Relaxed crystal structures

LiMgAl2SbTe3 (Cm), relaxed in r2SCAN+rVV10:
{"group": "Cm", "cell": {"a": 14.562, "b": 4.354, "c": 7.782, "beta": 98.89}, "sites": [["Al", "2a", 0, 0, 0], ["Al", "2a", 0.7443, 0, 0.2236], ["Mg", "2a", 0.4932, 0, 0.4943], ["Li", "2a", 0.2458, 0, 0.7502], ["Sb", "2a", 0.5609, 0, 0.1766], ["Te", "2a", 0.2979, 0, 0.4179], ["Te", "2a", 0.0561, 0, 0.6953], ["Te", "2a", 0.8162, 0, 0.9365]]}

NaMgAl2SbTe3 (Cm), relaxed in r2SCAN+rVV10:
{"group": "Cm", "cell": {"a": 14.907, "b": 4.376, "c": 8.024, "beta": 97.78}, "sites": [["Al", "2a", 0, 0, 0], ["Al", "2a", 0.7425, 0, 0.2209], ["Mg", "2a", 0.486, 0, 0.4786], ["Na", "2a", 0.2346, 0, 0.7435], ["Sb", "2a", 0.5624, 0, 0.1699], ["Te", "2a", 0.2953, 0, 0.4028], ["Te", "2a", 0.0339, 0, 0.6839], ["Te", "2a", 0.8222, 0, 0.9546]]}

NaMg2Al2SbTe4 (C2), relaxed in r2SCAN+rVV10:
{"group": "I2", "cell": {"a": 9.676, "b": 6.515, "c": 10.389, "beta": 85.71}, "sites": [["Na", "2a", 0, 0, 0], ["Al", "4c", 0.3992, -0.0066, 0.188], ["Mg", "4c", 0.8082, -0.0023, 0.4], ["Sb", "2b", 0, 0.7312, 0.5], ["Te", "4c", 0.9028, 0.2849, 0.2141], ["Te", "4c", 0.2917, 0.2278, 0.3799]]}

NaMg2Al2SbTe4 (Cm), relaxed in r2SCAN+rVV10:
{"group": "Cm", "cell": {"a": 15.109, "b": 4.417, "c": 11.126, "beta": 118.13}, "sites": [["Al", "2a", 0, 0, 0], ["Mg", "2a", 0.7864, 0, 0.1694], ["Al", "2a", 0.5701, 0, 0.364], ["Na", "2a", 0.3835, 0, 0.5934], ["Mg", "2a", 0.1891, 0, 0.7843], ["Sb", "2a", 0.5894, 0, 0.1405], ["Te", "2a", 0.3862, 0, 0.3246], ["Te", "2a", 0.1606, 0, 0.5124], ["Te", "2a", 0.0055, 0, 0.7719], ["Te", "2a", 0.8032, 0, 0.9276]]}

Mg4AlSbTe4 (I-4), relaxed in r2SCAN+rVV10:
{"group": "I-4", "cell": {"a": 10.118, "c": 6.393}, "sites": [["Al", "2a", 0, 0, 0], ["Mg", "8g", 0.1959, 0.4002, 0.0112], ["Sb", "2c", 0, 0.5, 0.25], ["Te", "8g", 0.1916, 0.9087, 0.2387]]}

KMg2Al2SbTe4 (C2), relaxed in r2SCAN+rVV10:
{"group": "I2", "cell": {"a": 9.193, "b": 6.849, "c": 10.844, "beta": 81.81}, "sites": [["K", "2a", 0, 0, 0], ["Al", "4c", 0.3986, -0.0181, 0.1823], ["Mg", "4c", 0.8144, -0.0127, 0.4004], ["Sb", "2b", 0, 0.7193, 0.5], ["Te", "4c", 0.8852, 0.2993, 0.2359], ["Te", "4c", 0.2801, 0.1969, 0.3731]]}

LiCaMgAl2SbTe4 (P1), relaxed in r2SCAN+rVV10:
{"group": "P1", "cell": {"a": 8.052, "b": 6.521, "c": 7.623, "alpha": 65.03, "beta": 76.78, "gamma": 65.13}, "sites": [["Li", "1a", 0, 0, 0], ["Ca", "1a", 0.1951, 0.6114, 0.5917], ["Mg", "1a", 0.791, 0.4037, 0.3843], ["Al", "1a", 0.6016, 0.7913, 0.7859], ["Al", "1a", 0.4204, 0.1857, 0.1963], ["Sb", "1a", 0.5187, 0.2056, 0.4909], ["Te", "1a", 0.117, 0.1011, 0.2573], ["Te", "1a", 0.8754, 0.4421, 0.7016], ["Te", "1a", 0.6945, 0.8575, 0.0696], ["Te", "1a", 0.3244, 0.6364, 0.9287]]}

NaLiAl3SbTe4 (P1), relaxed in r2SCAN+rVV10:
{"group": "P1", "cell": {"a": 7.842, "b": 6.418, "c": 7.508, "alpha": 64.52, "beta": 77.24, "gamma": 65.94}, "sites": [["Na", "1a", 0, 0, 0], ["Li", "1a", 0.1938, 0.6216, 0.5779], ["Al", "1a", 0.7837, 0.4022, 0.4026], ["Al", "1a", 0.5871, 0.8003, 0.7781], ["Al", "1a", 0.4085, 0.2043, 0.2056], ["Sb", "1a", 0.4955, 0.2507, 0.5018], ["Te", "1a", 0.1005, 0.0978, 0.3079], ["Te", "1a", 0.8837, 0.4927, 0.6661], ["Te", "1a", 0.6687, 0.8375, 0.0928], ["Te", "1a", 0.3217, 0.6149, 0.8929]]}

CsAl2SbTe2 (P-4m2), relaxed in r2SCAN+rVV10:
{"group": "P-4m2", "cell": {"a": 4.308, "c": 10.962}, "sites": [["Sb", "1a", 0, 0, 0], ["Cs", "1d", 0, 0, 0.5], ["Al", "2g", 0, 0.5, 0.1409], ["Te", "2f", 0.5, 0.5, 0.2833]]}

NaLiAl3SbTe4 (Imm2), relaxed in r2SCAN+rVV10:
{"group": "Imm2", "cell": {"a": 4.285, "b": 4.284, "c": 33.902}, "sites": [["Sb", "2a", 0, 0, 0], ["Al", "2b", 0, 0.5, 0.0459], ["Te", "2a", 0, 0, 0.5918], ["Li", "2b", 0, 0.5, 0.6412], ["Te", "2a", 0, 0, 0.1906], ["Al", "2b", 0, 0.5, 0.2364], ["Te", "2a", 0, 0, 0.7819], ["Na", "2b", 0, 0.5, 0.8452], ["Te", "2a", 0, 0, 0.4084], ["Al", "2b", 0, 0.5, 0.4541]]}

NaLiAl3SbTe4 (Amm2), relaxed in r2SCAN+rVV10:
{"group": "Amm2", "cell": {"a": 4.225, "b": 4.273, "c": 33.29}, "sites": [["Na", "2a", 0, 0, 0], ["Li", "2b", 0.5, 0, 0.1942], ["Al", "2a", 0, 0, 0.5959], ["Al", "2a", 0, 0, 0.7914], ["Al", "2b", 0.5, 0, 0.3856], ["Sb", "2a", 0, 0, 0.3379], ["Te", "2a", 0, 0, 0.1422], ["Te", "2b", 0.5, 0, 0.5471], ["Te", "2b", 0.5, 0, 0.7436], ["Te", "2b", 0.5, 0, 0.932]]}

NaLiAl3SbTe4 (Pm), relaxed in r2SCAN+rVV10:
{"group": "Pm", "cell": {"a": 19.962, "b": 4.252, "c": 7.148, "beta": 89.97}, "sites": [["Na", "1b", 0.032, 0.5, 0.95], ["Na", "1a", 0.9373, 0, 0.4508], ["Li", "1a", 0.6472, 0, 0.9136], ["Li", "1a", 0.5123, 0, 0.4122], ["Al", "1a", 0.2588, 0, 0.9334], ["Al", "1a", 0.1325, 0, 0.4098], ["Al", "1b", 0.4465, 0.5, 0.9143], ["Al", "1b", 0.3196, 0.5, 0.4321], ["Al", "1b", 0.8366, 0.5, 0.9134], ["Al", "1b", 0.713, 0.5, 0.4198], ["Sb", "1a", 0.2542, 0, 0.5591], ["Sb", "1b", 0.324, 0.5, 0.0579], ["Te", "1a", 0.1356, 0, 0.0475], ["Te", "1b", 0.4438, 0.5, 0.5484], ["Te", "1a", 0.5139, 0, 0.0295], ["Te", "1a", 0.6445, 0, 0.5301], ["Te", "1b", 0.7163, 0.5, 0.0522], ["Te", "1b", 0.8336, 0.5, 0.5501], ["Te", "1a", 0.9092, 0, 0.0169], ["Te", "1b", 0.0603, 0.5, 0.5165]]}
